Relaxed structures: Co(0001) on HfO2(111) (baddeleyite structure)

The metal film is strained to fit the substrate, and the learned potential PET-MAD placed it. DFT then relaxed the substrate's upper half and the film's two nearest planes, with the rest of the film rigid.

The strained film alone (36 Co atoms), relaxed in r2SCAN+rVV10:
36
Lattice="7.2666 0 0 -3.1012 6.7019 0 0 0 26.1665" pbc="T T F"
Co 2.59 1.195 15.049
Co 5.003 1.177 15.042
Co -0.871 3.414 15.047
Co 1.548 3.417 15.047
Co -1.904 5.647 15.046
Co 2.935 5.638 15.046
Co 0.516 5.652 15.046
Co 0.164 1.172 15.051
Co 3.973 3.414 15.052
Co 5.25 2.573 16.947
Co 3.866 0.342 16.953
Co 6.288 0.341 16.957
Co 1.445 0.351 16.952
Co 0.406 2.58 16.957
Co 2.828 2.576 16.959
Co -0.629 4.814 16.951
Co 1.798 4.813 16.953
Co 4.216 4.814 16.96
Co 0.001 1.287 18.959
Co 2.423 1.287 18.959
Co 4.845 1.287 18.959
Co -1.033 3.521 18.959
Co 1.389 3.521 18.959
Co 3.811 3.521 18.959
Co -2.067 5.755 18.959
Co 0.356 5.755 18.959
Co 2.778 5.755 18.959
Co 1.153 0.543 20.962
Co 3.575 0.543 20.962
Co 5.997 0.543 20.962
Co 0.119 2.777 20.962
Co 2.541 2.777 20.962
Co 4.963 2.777 20.962
Co -0.915 5.011 20.962
Co 1.508 5.011 20.962
Co 3.93 5.011 20.962

The substrate's slab alone (12 Hf and 24 O atoms), relaxed in r2SCAN+rVV10:
36
Lattice="7.2666 0 0 -3.1012 6.7019 0 0 0 26.1665" pbc="T T F"
O 3.306 3.54 5.5
O -1.061 2.864 5.762
O 1.013 5.406 5.832
O -2.454 6.222 6.024
Hf 2.962 5.239 6.432
Hf -0.739 4.831 6.505
Hf 4.325 2.302 6.684
Hf 0.366 1.568 6.77
O 5.73 0.674 7.08
O 2.417 1.566 7.152
O 4.611 4.088 7.614
O 0.294 3.426 7.744
O -0.493 5.786 8.302
O 2.439 5.121 8.471
O 0.431 0.906 8.705
O 4.34 1.839 8.887
Hf 5.83 0.379 9.336
Hf 2.438 0.87 9.251
Hf 0.58 4.411 9.484
Hf 3.976 3.911 9.625
O 2.12 2.938 9.939
O -1.277 3.876 10.133
O 0.872 6.367 10.354
O 3.803 5.709 10.532
O 6.12 1.36 11.09
O 1.801 0.697 11.213
O 4.008 3.23 11.7
O 0.701 4.105 11.739
Hf 2.099 2.476 12.145
Hf -1.201 3.216 12.067
Hf 4.056 6.659 12.324
Hf 0.361 6.244 12.393
O -1.483 5.262 12.807
O 2.307 6.079 13.001
O 0.22 1.923 13.073
O 3.118 1.24 13.326

The strained film alone (36 Co atoms), relaxed in r2SCAN+rVV10:
36
Lattice="7.2666 0 0 -3.1012 6.7019 0 0 0 26.1665" pbc="T T F"
Co 0.162 1.006 15.628
Co 2.585 1.008 15.628
Co 5.008 1.01 15.628
Co -0.873 3.239 15.628
Co 1.55 3.242 15.628
Co 3.972 3.241 15.628
Co -1.905 5.475 15.628
Co 0.516 5.475 15.628
Co 2.939 5.477 15.628
Co 1.474 0.147 17.538
Co 3.896 0.147 17.538
Co 6.319 0.148 17.538
Co 0.44 2.381 17.538
Co 2.862 2.381 17.538
Co 5.284 2.382 17.539
Co -0.593 4.615 17.538
Co 1.829 4.616 17.538
Co 4.251 4.616 17.538
Co 0.099 1.063 19.544
Co 2.522 1.063 19.544
Co 4.944 1.063 19.544
Co -0.934 3.297 19.544
Co 1.488 3.297 19.544
Co 3.91 3.297 19.544
Co -1.968 5.531 19.544
Co 0.454 5.531 19.544
Co 2.876 5.531 19.544
Co 1.251 0.319 21.548
Co 3.674 0.319 21.548
Co 6.096 0.319 21.548
Co 0.218 2.553 21.548
Co 2.64 2.553 21.548
Co 5.062 2.553 21.548
Co -0.816 4.787 21.548
Co 1.606 4.787 21.548
Co 4.028 4.787 21.548
